Relaxed surfaces of ZrMoN (P4/nmm)

Miller indices refer to the conventional cell with roughly a = 3.2 Å, c = 7.8 Å. A slab's termination, or an adsorbate's site, needn't be the most stable one. Unless it was free, the lattice is the bulk crystal's, which may come from another functional.

A (100) slab (12 Mo, 12 N and 12 Zr atoms), relaxed in RPBE:
36
Lattice="6.4813 0 0 0 7.8616 0 0 0 24.722" pbc="T T F"
N 4.051 1.063 7.589
Zr 4.051 6.805 7.705
Mo 4.051 3.238 7.76
N 2.476 6.789 9.062
N 5.626 6.789 9.062
Zr 2.513 1.22 9.196
Zr 5.588 1.22 9.196
Mo 2.506 4.561 9.166
Mo 5.596 4.561 9.166
Zr 0.81 6.665 10.643
N 4.051 1.05 10.741
N 0.81 1.06 10.69
Mo 0.81 3.248 10.747
Mo 4.051 3.281 10.743
Zr 4.051 6.576 10.823
Zr 2.431 1.203 12.361
Zr 5.671 1.203 12.361
Mo 2.431 4.621 12.361
Mo 5.671 4.621 12.361
N 2.431 6.803 12.361
N 5.671 6.803 12.361
Zr 0.81 6.576 13.899
N 0.81 1.05 13.981
N 4.051 1.06 14.032
Mo 4.051 3.248 13.975
Mo 0.81 3.281 13.979
Zr 4.051 6.665 14.079
Zr 2.348 1.22 15.526
Zr 5.754 1.22 15.526
Mo 2.355 4.561 15.556
Mo 5.747 4.561 15.556
N 2.385 6.789 15.66
N 5.716 6.789 15.66
Mo 0.81 3.238 16.962
Zr 0.81 6.805 17.017
N 0.81 1.063 17.133

A (100) slab with O added as an adsorbate (12 Mo, 12 N, 1 O and 12 Zr atoms), relaxed in RPBE with the first 21 atoms held:
37
Lattice="6.4813 0 0 0 7.8616 0 0 0 24.722" pbc="T T F"
N 4.051 1.063 6.339
Mo 4.051 3.238 6.51
Zr 4.051 6.805 6.455
N 2.476 6.789 7.812
N 5.626 6.789 7.812
Zr 2.513 1.22 7.946
Zr 5.588 1.22 7.946
Mo 2.506 4.561 7.916
Mo 5.596 4.561 7.916
N 0.81 1.06 9.44
Zr 0.81 6.665 9.393
N 4.051 1.05 9.491
Mo 0.81 3.248 9.497
Mo 4.051 3.281 9.493
Zr 4.051 6.576 9.573
Zr 2.431 1.203 11.111
Zr 5.671 1.203 11.111
Mo 2.431 4.621 11.111
Mo 5.671 4.621 11.111
N 2.431 6.803 11.111
N 5.671 6.803 11.111
Zr 0.813 6.577 12.643
N 0.823 1.051 12.737
Mo 0.808 3.279 12.74
Mo 4.058 3.257 12.737
N 4.059 1.061 12.764
Zr 4.055 6.661 12.824
Zr 2.369 1.162 14.28
Zr 5.768 1.248 14.274
Mo 2.36 4.527 14.292
Mo 5.746 4.602 14.336
N 5.711 6.832 14.343
N 2.373 6.738 14.413
Mo 0.756 3.241 15.805
Zr 0.731 6.725 15.781
N 0.855 1.103 15.867
O 6.354 4.925 16.512

A (100) slab with O added as an adsorbate (12 Mo, 12 N, 1 O and 12 Zr atoms), relaxed in RPBE with the first 21 atoms held:
37
Lattice="6.4813 0 0 0 7.8616 0 0 0 24.722" pbc="T T F"
N 4.051 1.063 6.339
Mo 4.051 3.238 6.51
Zr 4.051 6.805 6.455
N 2.476 6.789 7.812
N 5.626 6.789 7.812
Zr 2.513 1.22 7.946
Zr 5.588 1.22 7.946
Mo 2.506 4.561 7.916
Mo 5.596 4.561 7.916
N 0.81 1.06 9.44
Zr 0.81 6.665 9.393
N 4.051 1.05 9.491
Mo 0.81 3.248 9.497
Mo 4.051 3.281 9.493
Zr 4.051 6.576 9.573
Zr 2.431 1.203 11.111
Zr 5.671 1.203 11.111
Mo 2.431 4.621 11.111
Mo 5.671 4.621 11.111
N 2.431 6.803 11.111
N 5.671 6.803 11.111
Zr 0.81 6.576 12.65
Mo 4.051 3.234 12.718
Mo 0.81 3.274 12.735
N 0.81 1.049 12.762
N 4.051 1.054 12.773
Zr 4.051 6.687 12.825
Mo 2.401 4.552 14.247
Mo 5.7 4.552 14.247
Zr 2.356 1.202 14.305
Zr 5.746 1.202 14.305
N 2.389 6.758 14.412
N 5.713 6.758 14.412
N 0.81 1.169 15.828
Zr 0.81 6.7 15.825
Mo 0.81 3.379 15.853
O 0.81 4.988 16.987
